Relaxed structures from a DFT study of one added water molecule (whole or as two hydroxyls) in amorphous In-Ga-Zn oxide (In:Ga:Zn = 5:1:6)

They can include metastable forms and reference structures, such as a clean host or a free molecule. Learned potentials proposed many of the starting structures, and made any amorphous part.

A periodic cell (Ga6H2In30O91Zn36), relaxed in r2SCAN:
165
Lattice="12.7451 0 0 0 12.7451 0 0 0 12.7451" pbc="T T T"
O 6.226 1.524 0.152
O 6.776 4.504 0.213
O 10.536 6.349 0.238
O 9.061 12.546 0.182
O 1.21 11.635 0.294
Ga 2.953 5.103 0.373
O 9.324 8.918 0.548
O 4.7 11.063 0.521
O 1.514 1.917 0.632
O 4.086 6.504 0.591
O 3.847 3.473 0.713
Zn 8.581 4.019 0.845
Zn 11.275 9.155 0.804
Zn 12.332 12.475 1.043
Zn 12.583 2.881 1.071
O 1.342 5.69 1.107
Zn 8.988 10.85 1.181
Zn 2.932 11.42 1.292
O 11.014 11.033 1.371
In 5.814 3.083 1.532
O 2.464 9.45 1.484
In 9.117 7.013 1.64
O 7.074 7.103 1.718
In 9.459 1.292 1.843
Zn 3.27 7.656 1.842
In 5.715 9.614 1.902
O 11.606 1.276 2.019
O 7.758 2.562 2.175
In 2.69 2.292 2.273
O 9.149 4.98 2.397
O 12.182 8.646 2.499
O 7.687 10.096 2.482
O 12.33 3.88 2.824
O 2.971 12.686 2.784
O 4.643 2.18 3.056
O 4.793 8.116 3.085
O 2.823 4.242 3.152
In 1.237 9.4 3.189
O 0.423 11.408 3.21
O 9.134 12.366 3.185
In 1.095 5.422 3.273
O 5.964 4.63 3.372
Zn 6.183 6.667 3.421
O 2.034 7.347 3.392
In 11.048 11.403 3.469
Zn 10.693 4.873 3.569
O 9.663 7.5 3.595
O 5.292 11.003 3.575
In 4.859 0.291 3.764
O 9.755 2.394 3.919
In 7.948 3.712 3.912
Zn 7.347 11.486 3.855
O 1.361 1.751 3.96
Ga 11.383 8.031 4.01
Zn 8.442 9.052 4.026
Ga 1.56 12.608 3.998
In 11.883 2.128 4.052
O 12.018 6.197 4.202
Ga 4.309 4.373 4.263
O 6.845 0.508 4.535
O 10.35 9.785 4.569
Zn 9.237 0.772 4.847
O 11.268 0.202 4.901
O 7.263 7.544 4.857
In 3.509 7.886 4.86
O 2.464 9.801 4.856
O 9.288 4.862 5.157
O 4.365 6.024 5.204
Zn 4.344 10.617 5.308
Zn 8.923 6.708 5.39
O 7.614 10.261 5.504
O 1.6 4.986 5.59
O 12.436 8.417 5.58
In 1.786 2.904 5.791
O 3.932 3.378 5.814
O 1.481 12.32 5.784
O 7.126 3.082 5.87
O 4.346 12.584 5.856
O 12.439 2.707 6.014
In 0.187 6.412 6.167
Zn 6.616 8.575 6.333
O 4.704 8.995 6.298
Zn 12.379 12.521 6.39
In 6.375 0.925 6.478
O 2.052 7.469 6.606
In 10.751 9.439 6.619
O 8.665 0.333 6.669
Zn 8.603 4.02 6.754
O 9.891 7.574 6.829
In 1.318 9.502 6.769
Zn 5.658 3.847 6.884
Ga 8.105 11.263 6.929
In 3.286 5.734 7.05
O 12.331 10.671 7.131
Ga 2.863 12.514 7.058
O 2.089 1.542 7.439
Zn 11.651 3.519 7.553
O 11.907 5.448 7.65
O 2.733 10.723 7.684
O 6.586 11.861 7.797
O 5.492 2.098 7.902
O 9.735 2.971 7.906
O 9.462 10.547 7.895
O 5.227 5.317 7.985
O 11.841 0.329 8.167
O 8.293 5.421 8.25
In 9.901 0.931 8.272
O 6.543 8.429 8.303
Zn 4.536 8.808 8.299
In 10.267 6.335 8.512
O 2.539 4.393 8.561
H 4.697 12.552 8.612
In 3.467 2.445 8.737
O 3.808 0.122 8.831
Zn 0.632 1.292 8.911
O 3.535 7.204 8.973
O 0.497 9.002 8.983
In 6.703 6.537 9.149
Zn 12.418 11.207 9.066
O 12.244 2.928 9.367
Zn 8.777 3.871 9.479
Zn 2.728 10.914 9.65
Zn 6.067 1.602 9.671
Zn 9.548 9.717 9.665
In 6.523 10.922 9.656
Zn 3.9 5.349 9.848
O 4.639 10.15 9.83
O 1.211 12.165 9.828
O 10.297 7.883 9.926
In 1.837 7.772 9.955
In 0.965 4.212 10.226
O 9.677 0.982 10.317
O 1.902 2.183 10.319
O 7.496 2.807 10.338
O 10.187 4.873 10.287
O 4.69 2.844 10.406
O 0.502 6.28 10.534
Zn 11.94 8.797 10.481
O 11.127 10.689 10.46
O 6.438 0.014 10.687
H 3.68 0.359 10.73
O 5.559 5.729 10.729
O 8.084 10.26 10.729
In 11.005 2.705 11.154
Zn 6.138 3.908 11.217
O 7.768 7.036 11.191
O 2.541 9.39 11.154
O 2.711 4.726 11.335
Zn 9.594 6.454 11.309
Zn 10.534 12.242 11.471
O 3.509 0.447 11.688
In 1.296 0.516 11.665
In 8.003 1.222 11.751
Zn 3.308 2.614 11.786
Zn 4.401 9.624 11.759
O 11.955 0.81 11.927
Zn 7.842 8.85 11.98
O 12.421 3.946 12.143
O 12.587 8.436 12.294
Zn 5.313 12.688 12.427
In 12.529 6.133 12.524
O 5.905 8.77 12.62
Zn 1.291 9.699 12.617
O 9.502 2.59 12.696
In 6.101 6.574 12.661

A periodic cell (Ga6H2In30O91Zn36), relaxed in HSE06:
165
Lattice="12.7451 0 0 0 12.7451 0 0 0 12.7451" pbc="T T T"
O 6.247 1.537 0.151
O 6.76 4.496 0.227
O 10.557 6.384 0.234
O 9.061 12.561 0.182
O 1.218 11.644 0.293
Ga 2.958 5.101 0.375
O 4.707 11.076 0.522
O 4.088 6.5 0.585
O 9.319 8.923 0.556
O 1.518 1.912 0.65
O 3.848 3.476 0.722
Zn 11.273 9.15 0.815
Zn 8.567 4.01 0.854
Zn 12.331 12.477 1.046
Zn 12.589 2.88 1.078
O 1.341 5.685 1.1
Zn 8.993 10.857 1.188
Zn 2.936 11.427 1.299
O 11.014 11.037 1.386
In 5.814 3.073 1.536
O 2.467 9.454 1.488
In 9.13 7.01 1.636
O 7.097 7.072 1.698
Zn 3.282 7.659 1.843
In 9.46 1.293 1.852
In 5.705 9.637 1.91
O 11.596 1.278 2.024
O 7.761 2.564 2.188
In 2.693 2.296 2.28
O 9.161 4.984 2.387
O 12.198 8.653 2.51
O 7.672 10.11 2.481
O 12.341 3.876 2.832
O 2.966 12.677 2.805
O 4.642 2.141 3.015
O 4.798 8.123 3.083
O 2.818 4.243 3.152
In 1.246 9.402 3.183
O 0.42 11.401 3.22
O 9.138 12.375 3.193
In 1.097 5.423 3.261
O 5.955 4.627 3.39
Zn 6.201 6.672 3.398
O 2.041 7.341 3.388
In 11.049 11.405 3.472
Zn 10.695 4.864 3.566
O 9.679 7.511 3.581
O 5.279 11.012 3.574
In 4.841 0.289 3.789
O 9.766 2.401 3.922
In 7.945 3.709 3.916
Zn 7.337 11.492 3.864
O 1.363 1.756 3.959
Ga 11.396 8.026 4.008
Zn 8.446 9.06 4.017
Ga 1.547 12.614 3.996
In 11.89 2.13 4.052
O 12.033 6.192 4.192
Ga 4.293 4.397 4.268
O 6.819 0.503 4.553
O 10.36 9.791 4.567
O 7.274 7.55 4.836
O 11.285 0.203 4.891
Zn 9.265 0.775 4.854
In 3.501 7.877 4.86
O 2.445 9.776 4.861
O 9.268 4.862 5.144
O 4.335 6.024 5.231
Zn 4.325 10.609 5.304
Zn 8.932 6.714 5.374
O 7.615 10.27 5.505
O 1.606 4.979 5.61
O 12.422 8.395 5.59
In 1.785 2.902 5.79
O 3.926 3.349 5.775
O 1.48 12.334 5.779
O 7.125 3.079 5.874
O 4.338 12.571 5.865
O 12.445 2.722 6.005
In 0.188 6.399 6.156
Zn 6.602 8.566 6.31
O 4.69 8.988 6.29
Zn 12.379 12.495 6.387
In 6.384 0.921 6.485
O 2.037 7.464 6.61
In 10.749 9.427 6.606
O 8.686 0.333 6.679
Zn 8.6 4.02 6.748
O 9.881 7.576 6.828
In 1.313 9.486 6.774
Zn 5.617 3.82 6.865
Ga 8.118 11.266 6.925
In 3.267 5.741 7.073
O 12.33 10.646 7.128
Ga 2.853 12.515 7.055
O 2.092 1.547 7.439
Zn 11.662 3.533 7.555
O 11.884 5.467 7.628
O 2.703 10.73 7.679
O 6.613 11.874 7.804
O 5.475 2.074 7.894
O 9.743 2.975 7.897
O 9.462 10.52 7.871
O 5.204 5.291 7.984
O 11.837 0.326 8.157
O 8.291 5.416 8.249
In 9.917 0.952 8.271
O 6.53 8.355 8.27
Zn 4.559 8.777 8.307
In 10.255 6.342 8.503
O 2.535 4.378 8.565
H 4.686 12.577 8.603
In 3.454 2.435 8.748
O 3.797 0.12 8.835
Zn 0.629 1.289 8.916
O 3.512 7.191 8.977
O 0.507 9.007 9.005
In 6.693 6.5 9.135
Zn 12.421 11.205 9.064
O 12.25 2.935 9.379
Zn 8.794 3.872 9.474
Zn 2.725 10.912 9.64
Zn 6.075 1.631 9.67
Zn 9.533 9.721 9.654
In 6.512 10.971 9.666
Zn 3.904 5.333 9.85
O 4.66 10.147 9.823
O 1.206 12.172 9.842
O 10.298 7.885 9.909
In 1.835 7.778 9.964
In 0.974 4.204 10.241
O 9.684 1.008 10.309
O 1.898 2.179 10.329
O 7.505 2.819 10.345
O 10.189 4.89 10.277
O 4.684 2.852 10.395
O 11.108 10.698 10.445
Zn 11.927 8.811 10.485
O 0.537 6.272 10.557
O 6.452 0.04 10.691
H 3.676 0.375 10.736
O 5.568 5.726 10.726
O 8.048 10.231 10.702
O 2.555 9.386 11.147
In 11.02 2.701 11.166
Zn 6.138 3.906 11.227
O 7.764 7.023 11.209
O 2.716 4.709 11.342
Zn 9.603 6.468 11.302
Zn 10.534 12.26 11.46
In 1.301 0.519 11.673
O 3.512 0.462 11.69
In 8.016 1.241 11.756
Zn 3.313 2.623 11.789
Zn 4.416 9.63 11.757
O 11.964 0.814 11.927
Zn 7.829 8.841 11.985
O 12.418 3.947 12.144
O 12.591 8.453 12.292
Zn 5.318 12.709 12.426
In 12.536 6.135 12.522
Zn 1.308 9.704 12.61
O 9.509 2.592 12.698
In 6.103 6.569 12.66
O 5.896 8.766 12.65

A periodic cell (Ga6H2In30O91Zn36), relaxed in r2SCAN:
165
Lattice="12.7451 0 0 0 12.7451 0 0 0 12.7451" pbc="T T T"
O 6.17 1.577 0.053
O 6.795 4.51 0.197
Ga 2.98 5.134 0.201
O 9.032 12.541 0.24
O 10.56 6.292 0.327
O 1.234 11.543 0.323
O 3.757 3.478 0.536
O 4.149 6.478 0.59
O 4.726 11.064 0.567
O 9.397 8.935 0.681
O 1.382 1.708 0.813
Zn 11.343 9.217 0.824
Zn 8.595 4.003 0.87
O 1.403 5.684 1.045
Zn 12.551 2.839 1.127
Zn 12.437 12.515 1.114
Zn 9.007 10.881 1.306
Zn 2.951 11.445 1.314
O 11.045 11.086 1.389
In 5.785 3.097 1.473
O 2.553 9.427 1.567
In 9.157 7.005 1.693
O 7.119 7.093 1.766
In 9.426 1.282 1.891
Zn 3.309 7.591 1.874
In 5.679 9.627 1.966
O 11.555 1.246 2.093
O 7.726 2.557 2.179
In 2.658 2.279 2.285
O 9.139 4.961 2.431
O 12.228 8.689 2.523
O 7.665 10.086 2.53
O 4.64 2.09 2.89
O 12.325 3.857 2.854
O 2.977 12.618 2.889
O 2.876 4.255 3.035
O 4.818 8.069 3.143
In 1.121 5.384 3.239
In 1.29 9.393 3.241
O 9.107 12.348 3.237
O 0.444 11.393 3.292
O 5.925 4.624 3.358
Zn 6.225 6.641 3.448
O 2.066 7.31 3.408
In 11.066 11.424 3.493
Zn 10.695 4.863 3.595
O 9.671 7.512 3.644
O 5.298 10.994 3.642
In 4.841 0.298 3.825
In 7.935 3.714 3.929
Zn 7.335 11.479 3.916
O 1.353 1.734 4.019
O 9.731 2.373 3.963
Ga 11.397 8.063 4.008
In 11.877 2.106 4.107
O 12.025 6.221 4.127
Zn 8.45 9.041 4.05
Ga 1.567 12.601 4.091
Ga 4.266 4.365 4.248
O 6.8 0.491 4.641
O 10.382 9.796 4.593
Zn 9.21 0.77 4.914
O 7.267 7.514 4.909
In 3.531 7.805 4.91
O 2.48 9.739 4.939
O 11.253 0.176 4.965
O 9.327 4.863 5.177
O 4.32 5.917 5.34
Zn 4.328 10.555 5.329
O 1.543 4.921 5.445
Zn 8.944 6.701 5.432
O 7.677 10.23 5.536
O 3.893 3.144 5.619
O 12.433 8.4 5.606
In 1.768 2.852 5.907
O 7.136 3.176 5.864
O 1.492 12.301 5.885
O 4.321 12.476 5.951
O 12.445 2.603 6.096
In 0.146 6.352 6.09
O 4.716 8.943 6.346
Zn 6.636 8.593 6.362
Zn 12.379 12.468 6.436
In 6.264 0.654 6.611
O 1.99 7.414 6.576
In 10.784 9.412 6.638
O 8.67 0.297 6.736
Zn 5.537 3.628 6.744
Zn 8.581 4.062 6.782
In 1.345 9.442 6.842
O 9.885 7.572 6.886
Ga 8.213 11.203 6.971
In 3.066 5.671 7.095
Ga 2.872 12.45 7.193
O 12.368 10.604 7.276
O 2.242 1.46 7.598
Zn 11.672 3.476 7.606
O 11.886 5.401 7.58
O 2.744 10.677 7.817
O 6.647 11.666 7.806
O 5.417 1.952 7.9
O 9.721 3.015 7.931
O 9.555 10.517 7.963
O 4.622 4.637 8.085
O 11.824 0.367 8.175
In 9.878 0.986 8.321
O 1.94 4.25 8.257
O 8.28 5.489 8.313
Zn 4.522 8.832 8.344
O 6.604 8.519 8.359
In 10.338 6.305 8.535
In 3.467 2.797 8.719
O 3.571 7.156 8.887
Zn 0.699 1.301 8.966
Zn 12.218 11.381 9.123
O 3.967 12.647 9.148
O 0.833 8.936 9.167
H 4.24 11.7 9.285
O 12.2 2.843 9.428
In 7.14 6.868 9.431
Zn 8.78 3.889 9.524
Zn 5.956 1.499 9.683
Zn 9.621 9.694 9.745
Zn 2.158 10.454 9.721
In 6.585 10.853 9.697
Zn 4.197 5.475 9.823
O 1.144 12.154 9.846
O 10.4 7.886 9.927
O 4.672 10.139 9.866
H 3.65 0.134 10.107
In 0.908 4.223 10.197
In 1.965 7.43 10.19
O 7.509 2.727 10.268
O 10.187 4.918 10.286
O 9.715 0.909 10.37
O 1.957 2.31 10.401
O 4.727 2.928 10.402
O 0.253 6.251 10.501
Zn 12.091 8.761 10.472
O 11.176 10.641 10.568
O 5.843 5.802 10.674
O 6.498 12.705 10.706
O 8.145 10.217 10.787
O 2.694 5.313 11.083
In 11.049 2.584 11.226
Zn 6.249 3.897 11.174
O 2.608 9.178 11.273
Zn 9.762 6.499 11.354
O 7.947 7.153 11.379
O 3.483 0.366 11.647
Zn 10.544 12.185 11.611
In 1.37 0.461 11.704
In 7.999 1.192 11.742
Zn 3.517 2.308 11.777
Zn 4.442 9.672 11.794
O 12.002 0.744 11.976
O 12.443 3.893 12.187
Zn 7.888 8.969 12.193
O 12.617 8.394 12.339
Zn 5.248 12.692 12.365
In 12.525 6.088 12.563
O 9.497 2.57 12.709
In 6.163 6.588 12.719
O 5.943 8.778 12.678
Zn 1.354 9.597 12.726

A periodic cell (Ga6H2In30O91Zn36), relaxed in HSE06:
165
Lattice="12.7451 0 0 0 12.7451 0 0 0 12.7451" pbc="T T T"
O 6.193 1.595 0.06
O 6.784 4.512 0.21
Ga 2.981 5.138 0.205
O 9.034 12.558 0.244
O 10.578 6.335 0.323
O 1.239 11.552 0.326
O 3.763 3.487 0.541
O 4.149 6.478 0.594
O 4.735 11.07 0.563
O 9.384 8.942 0.682
O 1.394 1.721 0.816
Zn 11.332 9.209 0.842
Zn 8.586 3.998 0.872
O 1.397 5.676 1.047
Zn 12.559 2.841 1.139
Zn 12.426 12.512 1.114
Zn 9.008 10.889 1.31
Zn 2.958 11.45 1.317
O 11.038 11.087 1.416
In 5.79 3.098 1.484
O 2.552 9.432 1.57
In 9.166 7.006 1.69
O 7.138 7.071 1.745
In 9.427 1.285 1.907
Zn 3.321 7.6 1.88
In 5.678 9.646 1.967
O 11.548 1.251 2.097
O 7.734 2.567 2.191
In 2.663 2.285 2.283
O 9.154 4.969 2.418
O 12.244 8.695 2.533
O 7.655 10.099 2.53
O 4.637 2.052 2.85
O 12.336 3.855 2.869
O 2.976 12.603 2.909
O 2.867 4.246 3.043
O 4.823 8.087 3.143
In 1.128 5.385 3.239
In 1.297 9.397 3.235
O 5.91 4.625 3.348
O 0.435 11.388 3.3
O 9.1 12.361 3.252
Zn 6.231 6.649 3.426
O 2.074 7.306 3.407
In 11.061 11.429 3.504
Zn 10.708 4.867 3.59
O 9.692 7.527 3.626
O 5.293 11.007 3.636
In 4.83 0.298 3.835
In 7.949 3.736 3.924
Zn 7.328 11.486 3.929
O 1.349 1.735 4.004
O 9.736 2.374 3.968
Ga 11.413 8.063 4.008
Zn 8.455 9.048 4.044
In 11.874 2.107 4.108
O 12.047 6.225 4.12
Ga 1.552 12.605 4.079
Ga 4.259 4.38 4.248
O 10.396 9.801 4.598
O 6.761 0.482 4.691
Zn 9.215 0.778 4.931
O 7.285 7.514 4.885
In 3.52 7.795 4.912
O 2.459 9.719 4.941
O 11.259 0.182 4.956
O 9.35 4.873 5.159
O 4.295 5.916 5.347
Zn 4.307 10.537 5.307
Zn 8.963 6.71 5.416
O 1.545 4.913 5.457
O 7.681 10.235 5.537
O 3.884 3.131 5.59
O 12.43 8.383 5.615
O 7.141 3.261 5.834
In 1.77 2.84 5.88
O 1.48 12.328 5.872
O 4.294 12.451 5.955
O 12.458 2.614 6.085
In 0.149 6.341 6.083
Zn 6.627 8.57 6.34
O 4.706 8.933 6.332
Zn 12.37 12.455 6.434
In 6.201 0.565 6.644
O 1.982 7.402 6.58
In 10.793 9.398 6.63
Zn 5.522 3.595 6.724
O 8.692 0.284 6.756
Zn 8.596 4.081 6.769
In 1.339 9.421 6.845
O 9.895 7.569 6.882
Ga 8.237 11.196 6.967
In 3.048 5.658 7.098
Ga 2.839 12.444 7.183
O 12.371 10.589 7.267
O 2.249 1.464 7.598
Zn 11.69 3.489 7.609
O 11.877 5.417 7.568
O 2.7 10.685 7.813
O 6.674 11.631 7.819
O 5.422 1.929 7.889
O 9.73 3.016 7.918
O 9.566 10.486 7.944
O 4.596 4.609 8.07
O 11.821 0.371 8.169
In 9.89 1.005 8.32
O 1.937 4.261 8.288
O 8.293 5.49 8.31
O 6.59 8.42 8.322
Zn 4.565 8.781 8.351
In 10.339 6.314 8.531
In 3.452 2.801 8.72
O 3.549 7.139 8.89
Zn 0.698 1.304 8.977
Zn 12.215 11.386 9.112
O 3.968 12.606 9.15
O 0.823 8.928 9.176
H 4.215 11.657 9.285
O 12.199 2.851 9.444
In 7.143 6.831 9.436
Zn 8.805 3.894 9.511
Zn 5.984 1.552 9.685
Zn 9.61 9.698 9.736
Zn 2.128 10.45 9.714
In 6.573 10.91 9.732
Zn 4.188 5.465 9.817
O 10.401 7.891 9.914
O 4.704 10.119 9.86
O 1.132 12.162 9.864
H 3.664 0.116 10.088
In 0.911 4.223 10.215
In 1.96 7.433 10.185
O 7.523 2.755 10.288
O 10.191 4.949 10.271
O 9.718 0.936 10.365
O 1.949 2.311 10.405
O 4.717 2.938 10.389
O 0.276 6.248 10.528
Zn 12.078 8.771 10.486
O 11.16 10.655 10.553
O 6.515 0.001 10.71
O 5.832 5.8 10.676
O 8.115 10.189 10.766
O 2.695 5.3 11.094
In 11.07 2.569 11.244
Zn 6.239 3.902 11.19
Zn 9.771 6.517 11.348
O 2.61 9.174 11.261
O 7.937 7.136 11.373
Zn 10.54 12.202 11.598
O 3.484 0.385 11.664
In 1.382 0.46 11.716
In 8.012 1.22 11.755
Zn 3.509 2.327 11.773
Zn 4.446 9.665 11.79
O 12.013 0.74 11.979
O 12.434 3.895 12.192
Zn 7.876 8.949 12.186
O 12.617 8.412 12.346
Zn 5.249 12.721 12.374
In 12.531 6.09 12.569
O 9.51 2.573 12.713
In 6.155 6.584 12.721
O 5.934 8.77 12.7
Zn 1.365 9.602 12.722
